Relaxed crystal structures

Ti5VC5 (C2/m), relaxed in r2SCAN:
{"group": "C2/m", "cell": {"a": 9.571, "b": 4.285, "c": 6.08, "beta": 108.56}, "sites": [["Ti", "2a", 0, 0, 0], ["Ti", "4i", 0.323, 0, 0.1719], ["Ti", "4i", 0.3301, 0, 0.6537], ["V", "2c", 0, 0, 0.5], ["C", "2d", 0, 0.5, 0.5], ["C", "4i", 0.1652, 0, 0.3339], ["C", "4i", 0.1649, 0, 0.832]]}

Ti2V3C5 (C2/m), relaxed in r2SCAN:
{"group": "C2/m", "cell": {"a": 9.882, "b": 2.98, "c": 7.305, "beta": 119.54}, "sites": [["Ti", "4i", 0.4001, 0, 0.6026], ["V", "2a", 0, 0, 0], ["V", "4i", 0.1997, 0, 0.8033], ["C", "4i", 0.2008, 0, 0.2927], ["C", "4i", 0.3977, 0, 0.0944], ["C", "2c", 0, 0, 0.5]]}

Nb2VC3 (C2/m), relaxed in r2SCAN:
{"group": "C2/m", "cell": {"a": 9.814, "b": 4.398, "c": 6.213, "beta": 108.28}, "sites": [["Nb", "4i", 0.0037, 0, 0.2582], ["Nb", "4i", 0.3305, 0, 0.9098], ["V", "4i", 0.3347, 0, 0.4197], ["C", "4i", 0.1692, 0, 0.0888], ["C", "4i", 0.5005, 0, 0.7413], ["C", "4i", 0.1699, 0, 0.5804]]}
